Relaxed surfaces of Y2Ca2MnFeZr2O12 (Cc)

Miller indices refer to the conventional cell with roughly a = 10.8 Å, b = 11.5 Å, c = 9.4 Å, beta = 124.5°. A slab's termination, or an adsorbate's site, needn't be the most stable one. Unless it was free, the lattice is the bulk crystal's, which may come from another functional.

A (010) slab (8 Ca, 4 Fe, 4 Mn, 48 O, 8 Y and 8 Zr atoms), relaxed in r2SCAN:
80
Lattice="9.4338 0 0 -3.2511 8.9419 0 0 0 27.4613" pbc="T T F"
O 3.423 8.613 8.315
O 3.648 5.248 8.4
O 0.249 7.617 8.516
O 6.487 3.279 8.757
Ca 1.357 5.528 8.999
O 3.508 1.646 9.248
O 6.418 6.282 9.163
Zr 4.35 6.935 9.239
Zr 1.589 8.814 9.315
Ca 7.724 1.398 9.387
O 0.039 2.778 9.591
Y 4.481 3.628 9.593
Fe 7.339 4.676 9.57
Mn 1.741 2.18 9.782
Y -1.428 7.671 9.955
O 2.502 7.114 10.106
O -0.535 5.5 10.31
O 2.161 3.909 10.501
O 5.14 8.343 10.621
O 5.971 0.955 10.818
O 1.356 0.784 10.901
O 4.372 5.57 11.097
O 0.511 8.219 11.257
O 6.945 3.95 11.354
Y -0.114 3.669 11.732
O 4.289 2.889 11.965
Y 3.039 7.946 12.106
Fe 9.384 0.078 12.205
O -1.833 7.391 12.153
Zr 3.086 4.536 12.332
O 8.281 1.772 12.423
Zr 6.208 2.296 12.402
Mn -0.054 6.806 12.428
Ca 3.073 0.93 12.636
Ca 6.129 5.793 12.573
O 1.74 6.113 12.591
O 1.633 3.317 13.227
O 4.939 7.917 13.306
O -0.676 5.195 13.402
O 5.714 0.644 13.556
O 0.997 0.643 13.906
O 4.041 5.195 14.06
O 6.35 3.319 14.234
O 0.222 7.917 14.158
Ca 7.791 0.931 14.827
Ca 1.413 5.795 14.891
O 6.457 6.113 14.872
O 3.565 1.773 15.039
Mn 4.664 6.806 15.035
Zr 1.491 2.296 15.061
Zr -1.63 4.536 15.131
Fe 4.667 0.079 15.258
O 2.884 7.393 15.31
Y -1.678 7.947 15.358
O -0.427 2.889 15.496
Y 4.604 3.67 15.731
O 2.228 3.951 16.108
O 5.229 8.22 16.206
O -0.346 5.571 16.365
O 6.073 0.785 16.561
O 1.255 0.955 16.644
O 0.423 8.344 16.842
O 6.878 3.91 16.962
O 4.183 5.501 17.151
O -2.215 7.115 17.358
Y 3.289 7.672 17.507
Mn 6.458 2.181 17.681
O 4.756 2.778 17.871
Y -0.235 3.629 17.87
Fe 2.623 4.677 17.892
Ca 3.008 1.398 18.076
Zr -3.128 8.815 18.148
O 8.225 1.647 18.215
Zr -0.367 6.935 18.225
O 1.702 6.283 18.299
Ca 6.074 5.529 18.464
O 1.771 3.28 18.705
O 4.966 7.618 18.947
O -1.07 5.249 19.063
O -1.294 8.614 19.148

A (010) slab (8 Ca, 4 Fe, 4 Mn, 48 O, 8 Y and 8 Zr atoms), relaxed in r2SCAN:
80
Lattice="9.4338 0 0 -3.2511 8.9419 0 0 0 26.0645" pbc="T T F"
O 3.77 5.069 7.784
O 0.173 7.536 7.871
O 0.73 0.72 8.006
O 6.533 3.18 8.013
O 3.37 1.63 8.366
O 6.682 6.122 8.446
Ca 1.412 5.603 8.521
Ca 8.01 1.312 8.63
Zr 4.693 6.534 8.706
Zr 1.293 8.903 8.693
Mn 1.497 2.157 8.822
O 2.87 7.525 8.775
O -0.231 3.202 8.85
Y 4.533 3.36 8.901
Fe 7.594 4.429 8.87
Y -1.658 7.927 9.151
O 2.132 3.763 9.807
O 6.056 1.055 9.892
O 5.25 8.219 9.953
O -0.335 5.621 10.066
O 4.443 5.533 10.405
O 0.547 8.408 10.406
O 1.209 1.174 10.577
O 6.985 3.907 10.631
Y -0.039 3.507 11.135
O 4.287 2.799 11.19
Y 3.19 7.961 11.227
O -1.858 7.461 11.394
Fe 0.055 0.045 11.619
Zr 6.225 2.253 11.61
Zr 3.074 4.428 11.615
Mn -0.083 6.711 11.623
O 1.871 6.166 11.705
O 8.216 1.629 11.8
Ca 3.04 0.89 11.99
Ca 6.212 5.746 11.985
O 5.668 0.551 12.668
O 1.668 3.351 12.654
O 4.875 7.736 12.73
O -0.644 4.967 12.794
O 4.072 4.967 13.269
O 0.158 7.735 13.332
O 0.952 0.55 13.395
O 6.385 3.351 13.409
Ca 7.757 0.89 14.074
Ca 1.495 5.745 14.08
O 3.5 1.629 14.263
Fe 4.773 0.045 14.445
Zr 7.791 4.428 14.449
O 6.587 6.166 14.358
Mn 4.634 6.712 14.441
Zr 1.509 2.253 14.453
O 2.859 7.461 14.669
Y -1.527 7.96 14.836
O -0.429 2.799 14.873
Y 4.678 3.507 14.93
O 2.268 3.906 15.433
O 5.925 1.174 15.486
O -0.275 5.533 15.658
O 5.264 8.407 15.657
O 4.381 5.62 15.998
O 0.533 8.218 16.11
O 1.339 1.054 16.171
O 6.849 3.762 16.256
Y 3.058 7.925 16.914
Mn 6.213 2.156 17.241
O 4.486 3.201 17.213
Y -0.183 3.358 17.162
Fe 2.876 4.428 17.194
O -1.848 7.523 17.287
Ca 3.292 1.31 17.434
Zr -0.025 6.532 17.357
Zr 6.009 8.901 17.369
Ca 6.128 5.602 17.544
O 1.964 6.12 17.617
O 8.086 1.629 17.696
O 5.446 0.719 18.057
O 1.816 3.178 18.051
O 4.889 7.535 18.192
O -0.948 5.068 18.278

A (11-1) slab (8 Ca, 4 Fe, 4 Mn, 48 O, 8 Y and 8 Zr atoms), relaxed in r2SCAN with the first 35 atoms held:
80
Lattice="7.8961 0 0 3.7903 8.727 0 0 0 29.7385" pbc="T T F"
Y 2.448 4.063 11.912
Ca 6.366 3.973 11.979
O 10.538 6.878 12.157
O 4.83 8.658 12.438
O 8.272 2.675 12.47
Zr 4.642 6.62 12.674
Zr 8.485 6.603 12.708
O 5.177 1.855 12.788
O 4.308 4.561 13.092
Y 6.778 0.425 13.322
O 6.562 6.332 13.414
Ca 3.103 0.557 13.492
O 9.22 4.994 13.797
O 8.933 7.953 14.234
O 2.651 2.629 14.329
Mn 4.57 3.155 14.44
Zr 8.509 3.183 14.475
O 6.514 3.719 14.688
O 4.153 7.163 14.661
O 7.957 1.22 15.077
O 4.752 1.705 15.649
Y 5.985 5.833 15.596
Ca 10.335 6.032 15.652
O 6.452 8.645 15.691
O 4.123 4.47 16.057
Fe 8.326 8.338 16.142
Mn 4.391 8.419 16.19
O 8.031 6.366 16.448
O 8.934 3.545 16.476
Y 2.777 2.039 16.703
O 10.195 8.292 16.816
Ca 6.592 2.118 16.852
O 4.793 6.874 17.214
O 0.978 0.937 17.761
O 6.337 4.423 17.785
O 4.699 3.598 7.866
Y 6.179 2.247 8.658
Ca 2.89 2.56 8.743
O 6.623 5.262 8.83
O 8.931 6.603 8.805
O 4.436 0.839 9.008
O 1.402 0.064 9.312
O 8.394 2.875 9.256
Mn 4.838 4.841 9.273
Fe 8.43 4.886 9.304
Y 7.031 7.542 9.494
O 2.957 4.697 9.773
Ca 10.797 7.183 9.859
O 5.303 3.11 10.343
O 6.738 0.753 10.661
O 5.079 6.172 10.699
Zr 0.828 1.263 10.787
Fe 4.683 1.305 10.989
O 2.767 2.019 11.099
O 8.337 5.182 11.208
O 7.852 8.171 11.482
Fe 4.223 4.839 17.943
Zr 8.345 4.891 17.904
O 4.07 0.265 18.116
O 10.264 5.628 18.117
O 3.653 3.061 18.5
Ca 6.075 7.604 18.92
Y 9.834 7.708 18.955
O 6.36 1.791 19.329
O 8.486 3.501 19.429
O 7.904 6.269 19.455
Zr 8.41 1.45 19.592
O 4.648 5.424 19.782
Zr 4.278 1.511 19.947
O 3.89 8.225 20.012
Y 6.323 4.043 20.314
O 2.29 1.474 20.469
Ca 2.574 4.062 20.564
O 8.647 8.496 20.786
Mn 4.207 6.694 21.105
O 4.621 3.031 21.174
O 10.293 6.267 21.249
O 6.034 6.969 21.423
Zr 8.047 6.589 21.451
O 7.826 4.697 21.797

A (110) slab (8 Ca, 4 Fe, 4 Mn, 48 O, 8 Y and 8 Zr atoms, net moment 0.1 μB), relaxed in r2SCAN with the first 35 atoms held:
80
Lattice="7.8961 0 0 -3.6934 8.6808 0 0 0 29.7826" pbc="T T F"
O -0.921 3.142 12.02
O 0.842 8.59 12.075
O 0.39 5.771 12.404
Y 6.397 1.086 12.903
Ca 2.851 1.158 13.097
O 3.056 7.167 13.056
O 5.243 5.302 13.323
O 4.565 2.625 13.427
Fe 1.004 7.316 13.545
Zr -2.846 7.361 13.52
O 0.548 0.712 13.837
O 1.449 3.436 13.813
Y 3.085 4.879 14.243
O -0.898 7.564 14.238
Ca -0.59 4.82 14.45
O 5.206 0.392 14.699
O 1.484 6.154 15.084
Fe 0.842 2.121 15.249
O -1.032 2.667 15.231
Mn 4.803 2.131 15.343
O 2.712 1.55 15.609
O 4.579 6.894 15.559
O 4.264 3.93 15.92
Ca 2.673 8.056 16.317
Y -1.246 8.163 16.351
O 1.059 3.754 16.65
O -1.042 5.365 16.617
O 0.365 0.896 16.906
Mn 0.877 5.586 17.107
Zr 4.815 5.575 17.151
O 5.18 1.596 17.275
O 0.615 7.504 17.449
Y -0.916 3.1 17.541
Ca 2.898 3.026 17.692
O 2.821 5.719 17.71
O 4.918 3.747 7.996
O -0.658 5.659 8.242
Mn 4.987 5.515 8.386
O 0.992 2.002 8.509
O 3.034 5.345 8.52
Fe 1.183 5.759 8.523
Ca -0.971 3.311 8.943
Y 2.939 3.044 9.126
O -2.884 7.338 9.051
O 3.111 0.328 9.586
O 1.336 7.256 9.66
Zr 0.987 0.548 9.836
O 0.97 4.374 9.842
Mn 4.891 0.449 10.162
O 5.615 5.099 10.324
O 4.715 2.332 10.408
Y -0.773 6.776 10.435
O 6.844 0.523 10.552
Ca 3.318 6.704 10.673
O 1.746 2.044 11.173
O -2.291 7.862 11.652
Zr 1.031 3.84 11.798
Zr 5.047 3.878 11.787
O 3.064 4.532 11.798
O -2.351 7.174 18.265
O 5.191 4.099 18.608
Zr 0.573 0.293 18.846
O 2.652 1.002 18.833
Zr 4.633 0.334 18.926
O 2.872 8.288 19.121
O 0.389 5.075 19.272
O -0.145 2.192 19.459
Y 2.264 6.166 19.838
O 2.632 3.633 20.21
Ca -1.367 6.517 20.319
O 0.591 7.678 20.432
Zr 4.731 3.948 20.515
Fe 0.383 3.719 20.601
O 4.777 1.792 20.722
O 4.194 5.824 20.816
O -2.637 8.66 20.843
Y 2.505 1.558 21.098
O -1.35 4.249 21.297
Ca 7.012 1.254 21.45
O 0.845 2.542 22.037

A (20-1) slab (8 Ca, 4 Fe, 4 Mn, 48 O, 8 Y and 8 Zr atoms), relaxed in r2SCAN with the first 31 atoms held:
80
Lattice="9.6446 0 0 -2.8424 9.2162 0 0 0 25.6958" pbc="T T F"
O 7.281 0.2 10.843
Y 2.65 0.478 11.316
Ca 8.675 2.104 11.346
Mn 5.669 1.152 11.442
Fe 2.536 3.526 11.376
Y 5.996 4.821 11.353
Zr -0.559 5.817 11.412
Zr 5.981 8.092 11.468
Ca 2.544 6.607 11.694
O 4.1 2.122 11.883
O 7.316 6.658 12.104
O 1.225 2.326 12.523
O -1.185 4.116 12.557
O 4.611 6.937 12.597
O 2.154 8.716 12.61
O 6.636 1.781 13.124
O 2.836 4.495 13.085
O 0.472 6.341 13.148
O 8.969 0.048 13.177
O -0.58 8.994 13.451
O 5.655 4.489 13.561
Y 4.024 8.832 14.034
Zr 0.819 1.109 14.13
Ca 4.246 2.595 14.064
Y 0.86 4.355 14.07
Fe 1.078 8.043 14.094
Zr 7.375 3.406 14.185
Mn 4.27 5.748 14.16
Ca -1.863 7.127 14.411
O 2.881 6.962 14.601
O -0.505 2.552 14.822
O 6.254 1.879 7.864
O 2.847 4.293 7.907
O 5.921 4.826 8.045
O 0.162 6.283 8.006
O 6.434 8.958 8.027
O 2.516 0.119 8.16
Ca 7.393 6.754 8.395
O 3.06 7.422 8.402
Ca 3.979 2.185 8.508
Y 7.179 0.101 8.643
Zr 4.157 5.59 8.638
Fe 7.077 3.324 8.74
Y 0.768 4.212 8.701
Zr 0.987 7.943 8.705
Mn 0.786 0.972 8.778
O -0.652 2.437 8.875
O 1.981 2.27 9.727
O 8.064 4.994 9.823
O 4.696 0.425 9.876
O 5.55 6.836 9.857
O 3.928 4.738 10.436
O 6.476 2.86 10.467
O 0.234 7.543 10.529
O 0.553 0.105 10.61
O 1.187 4.855 10.727
O 4.844 0.422 15.138
O 2.242 2.405 15.127
O -1.484 5.063 15.099
O 5.529 7.07 15.113
O 3.944 4.603 15.677
O 0.515 0.008 15.827
O 6.424 2.727 15.874
O 0.15 7.265 15.858
O 1.14 4.725 16.626
O 7.342 0.174 16.821
Mn -0.722 5.638 16.839
Ca 2.481 6.764 16.821
Fe 5.728 7.756 16.831
Zr 5.467 1.024 16.919
Zr 2.543 3.228 16.894
Ca 8.866 2.156 17.029
Y 5.804 4.628 17.062
Y -0.725 8.794 17.265
O -2.077 7.013 17.386
O 4.452 2.786 17.638
O 8.034 4.277 17.667
O 4.694 6.458 17.691
O 1.507 1.797 17.762
O 1.501 8.863 17.774

A (221) slab (16 Ca, 8 Fe, 8 Mn, 96 O, 16 Y and 16 Zr atoms, net moment 0.1 μB), relaxed in r2SCAN with the first 65 atoms held:
160
Lattice="7.8961 0 0 0.9217 22.0532 0 0 0 26.8743" pbc="T T F"
O 1.452 1.64 11.212
O 7.162 3.493 11.555
O 7.678 14.475 11.58
Y 7.805 12.033 11.731
Y 7.191 0.945 11.949
Ca 3.723 11.915 11.851
Fe 5.87 20.064 12.021
Ca 3.516 0.823 12.127
Zr 1.26 3.528 12.057
Fe 5.11 3.477 12.066
O 7.387 8.235 12.062
Zr 1.413 8.99 12.109
Zr 5.466 9.028 12.114
Mn 1.702 14.527 12.114
Mn 1.935 20.042 12.113
Y 6.81 6.004 12.242
O 3.467 9.598 12.205
Zr 5.64 14.503 12.152
Ca 3.497 17.121 12.155
Y 7.475 17.211 12.221
O 7.739 19.407 12.18
O 3.996 20.586 12.178
Ca 3.264 6.011 12.449
O 3.646 14.46 12.728
O 3.208 3.49 12.802
O 0.96 5.352 13.007
O 6.066 12.702 13.099
O 1.44 16.235 13.051
O 5.59 1.884 13.153
O 4.978 7.295 13.23
O 5.392 18.373 13.199
O 1.395 21.563 13.235
O 0.802 10.603 13.266
O 5.618 4.774 13.721
O 6.352 15.693 13.675
O 0.788 2.434 13.84
O 2.312 18.919 13.773
O 1.862 7.941 13.855
O 1.254 13.38 13.855
O 6.086 21.163 13.87
O 5.655 9.865 13.987
O 3.469 11.718 14.33
O 3.063 0.647 14.354
Y 4.111 20.258 14.505
Ca 7.926 20.14 14.625
Y 3.498 9.171 14.724
Fe 1.255 6.236 14.795
Fe 1.417 11.703 14.841
Zr 5.462 11.754 14.832
O 3.694 16.461 14.837
Zr 1.025 0.675 14.926
Mn 4.983 0.7 14.889
Ca 6.778 3.293 14.93
Mn 5.216 6.215 14.887
Ca 7.718 9.048 14.901
Zr 5.616 17.215 14.883
Zr 1.773 17.253 14.889
Y 2.86 3.383 14.996
O 3.124 5.579 14.954
O 7.277 6.758 14.953
Y 3.116 14.23 15.016
O 7.669 17.824 14.979
Ca 7.466 14.236 15.223
O 6.927 0.633 15.502
O 7.41 11.716 15.576
O 4.608 2.13 7.837
O 1.616 2.619 8.44
O 5.511 10.173 8.425
O 2.015 13.598 8.352
O 5.864 15.419 8.42
O 5.628 4.687 8.457
O 1.548 8.295 8.466
O 1.733 19.047 8.499
O 3.495 6.14 8.756
Y 3.638 3.818 8.914
O 3.786 17.261 8.925
Y 3.712 14.709 9.12
O 4.052 21.97 9.102
Zr 5.031 0.937 9.214
Ca 7.458 3.734 9.19
Ca 7.889 14.52 9.221
Zr 1.321 0.952 9.341
Y 3.473 9.179 9.327
Ca 7.305 9.17 9.326
Zr 5.752 17.157 9.326
O 7.14 1.211 9.382
Mn 5.393 6.224 9.368
Zr 1.585 6.545 9.394
Mn 5.498 11.704 9.364
Fe 1.689 12.064 9.356
O 7.525 12.239 9.383
O 3.539 11.376 9.484
Fe 1.845 17.444 9.475
Y 3.51 19.851 9.58
O 7.391 6.29 9.723
Ca 7.901 19.805 9.825
O 7.782 17.312 9.888
O 5.635 19.217 9.943
O 5.182 8.006 10.206
O 1.778 4.556 10.311
O 2.199 15.714 10.336
O 5.059 13.424 10.397
O 4.435 2.333 10.507
O 1.213 10.274 10.461
O 1.727 21.119 10.49
O 2.272 7.487 10.951
O 2.316 18.566 11.024
O 6.458 21.731 11.022
O 4.971 5.14 11.095
O 6.01 10.702 11.101
O 1.879 12.96 11.088
O 5.452 16.363 11.139
O 5.147 13.647 15.688
O 4.723 2.383 15.833
O 0.828 4.434 15.833
O 1.812 10.114 15.83
O 2.337 20.889 15.804
O 4.719 7.698 15.922
O 1.293 15.546 15.966
O 4.957 18.83 15.955
O 4.807 10.555 16.372
O 1.755 1.833 16.457
O 5.586 5.019 16.495
O 6.204 16.098 16.555
O 1.389 7.288 16.662
O 2.105 13.115 16.707
O 5.541 21.513 16.744
O 1.949 18.176 16.777
O 7.268 8.987 17.236
Y 7.172 6.542 17.303
Ca 3.399 6.438 17.386
Fe 5.474 14.525 17.376
O 7.703 19.893 17.411
O 7.02 2.655 17.513
Zr 5.007 3.317 17.622
Zr 0.964 3.637 17.614
Mn 1.322 9.011 17.567
Y 7.747 17.356 17.565
Fe 5.562 19.7 17.567
Zr 1.873 20.143 17.592
Y 6.487 0.437 17.708
O 3.082 3.993 17.678
Mn 1.859 14.74 17.683
Ca 3.147 11.332 17.817
O 7.01 13.681 17.839
Ca 2.951 0.456 17.942
Zr 5.165 8.99 17.871
Y 7.209 11.455 17.869
O 3.748 15.016 17.879
O 3.139 8.86 18.006
Ca 3.734 17.315 18.098
O 3.735 19.963 18.332
O 1.543 21.939 18.39
O 5.448 7.129 18.514
O 1.153 10.616 18.509
O 5.895 18.114 18.494
O 4.784 1.604 18.627
O 0.324 5.13 18.588
O 1.364 16.201 18.635
O 5.47 10.653 18.907

A (22-3) slab (16 Ca, 8 Fe, 8 Mn, 96 O, 16 Y and 16 Zr atoms), relaxed in r2SCAN with the first 63 atoms held:
160
Lattice="7.8961 0 0 -0.7279 22.1988 0 0 0 26.0835" pbc="T T F"
O 2.229 13.38 11.119
O 2.661 2.255 11.158
Y 2.777 4.587 11.449
Y 2.26 15.906 11.506
Ca 6.592 4.709 11.565
Ca 6.481 16.085 11.626
Fe 4.536 2.106 11.683
Mn 0.601 2.198 11.703
O 6.337 7.191 11.721
Zr 0.435 7.692 11.678
Fe 4.285 7.702 11.729
O 2.383 8.437 11.704
Zr 0.176 13.294 11.729
Zr 4.229 13.299 11.691
Mn 0.052 18.849 11.705
Zr 3.99 18.887 11.729
Y 2.035 10.632 11.776
O 6.029 18.315 11.766
O 1.996 19.463 11.762
Ca 5.954 10.568 11.867
Ca 5.817 21.962 11.946
Y 1.467 21.755 11.956
O 6.405 2.275 12.337
O 6.15 13.26 12.484
O 4.241 0.332 12.596
O -0.037 9.492 12.743
O 3.896 11.478 12.738
O 0.624 15.057 12.75
O 0.978 3.876 12.8
O -0.395 20.608 12.824
O 3.671 6.145 12.853
O 3.439 17.215 12.921
O 1.003 1.055 13.163
O 4.765 8.814 13.304
O 0.912 12.111 13.27
O 0.234 17.856 13.31
O 4.058 3.311 13.354
O 3.74 14.442 13.405
O 4.416 19.863 13.514
O 0.627 6.878 13.58
O 6.335 5.1 13.875
O 6.039 16.174 13.915
Y 6.155 18.506 14.205
Y 6.366 7.626 14.262
Ca 2.074 18.627 14.321
Zr 0.439 5.018 14.447
Ca 2.691 7.805 14.382
Fe 0.017 16.024 14.44
Zr 3.813 21.611 14.435
O 6.489 0.157 14.46
Y 6.141 2.352 14.532
Zr 4.282 5.014 14.485
O 2.239 10.035 14.522
Zr 0.2 10.607 14.485
Mn 4.158 10.569 14.461
O 6.102 11.183 14.518
Mn 3.979 16.117 14.459
O 1.819 21.109 14.478
Fe -0.233 21.62 14.485
Ca 2.163 2.288 14.624
Y 5.572 13.475 14.712
Ca 2.027 13.682 14.702
O 1.887 16.194 15.093
O 1.094 6.745 7.89
O 5.033 3.328 8.029
O 4.543 14.085 8.038
O 4.431 19.569 8.028
O 1.002 1.512 8.134
O 4.32 8.893 8.061
O 0.46 12.188 8.058
O 0.18 17.845 8.063
O 6.009 22.016 8.21
O 6.251 10.634 8.576
Y 6.377 12.9 8.692
Ca 2.39 12.975 8.787
Zr 0.059 21.942 8.839
Y 6.602 2.172 8.902
Ca 3.087 2.281 8.893
Zr 0.711 5.234 8.88
O 6.488 5.545 8.947
Zr 4.178 15.789 8.925
Zr 4.187 21.322 8.881
O 2.093 21.39 8.912
O 2.648 4.457 9.033
Mn 4.63 4.911 8.963
Mn 4.403 10.406 9.047
O 2.105 15.523 9.009
Fe 0.24 16.237 9.006
O 6.053 16.521 9.038
Ca 2.466 8.084 9.06
Fe 0.249 10.581 9.056
Y 6.149 18.679 9.079
Ca 1.841 18.877 9.137
Y 5.964 7.846 9.171
O 2.443 10.58 9.467
O 0.141 8.74 9.821
O 5.015 1.026 9.917
O 4.156 6.557 9.898
O -0.431 14.385 10.031
O -0.127 19.909 10.008
O 4.715 12.128 10.076
O 3.623 17.679 10.082
O 0.05 3.303 10.213
O 4.871 9.169 10.573
O 4.725 20.438 10.568
O 0.459 0.467 10.657
O 4.765 3.833 10.713
O 1.03 5.974 10.72
O -0.003 11.515 10.743
O 0.564 17.143 10.668
O 4.389 15.14 10.789
O 2.367 5.003 15.217
O 0.091 3.205 15.325
O 4.668 6.796 15.407
O -0.252 14.246 15.375
O 4.106 1.192 15.513
O 7.513 8.957 15.532
O 3.736 12.314 15.453
O 4.321 17.852 15.477
O 7.034 20.084 15.589
O 4.431 15.064 15.901
O 5.009 3.807 16.038
O -0.459 17.319 16.019
O 4.292 9.477 16.084
O 0.928 0.66 16.159
O 0.034 6.126 16.263
O 0.568 11.614 16.327
O 3.983 20.709 16.402
O 2.175 7.752 16.929
Y 2.23 10.129 17.026
O 1.831 18.954 16.959
Fe 4.296 7.516 17.146
Y 1.806 21.56 17.052
Ca 6.064 21.848 17.108
Mn 0.427 2.459 17.21
O 2.379 2.924 17.157
Mn 0.147 7.874 17.185
Ca 6.189 10.229 17.153
Fe 3.845 12.887 17.237
O 5.882 12.954 17.206
Zr -0.042 13.444 17.195
O 2.092 13.88 17.183
Zr 3.937 18.714 17.202
Zr -0.266 19.054 17.202
O 6.432 1.85 17.328
Zr 4.32 2.156 17.273
Y 1.822 16.052 17.25
Y 1.976 5.215 17.38
Ca 5.777 16.181 17.356
Ca 6.208 5.241 17.492
O 6.121 7.742 17.633
O 3.977 5.857 17.996
O 5.819 18.623 17.976
O 0.191 4.017 18.126
O 0.363 9.422 18.062
O -0.116 15.244 18.074
O 3.566 16.975 18.096
O 0.02 20.802 18.085
O 3.52 11.387 18.18
O 3.797 0.573 18.257
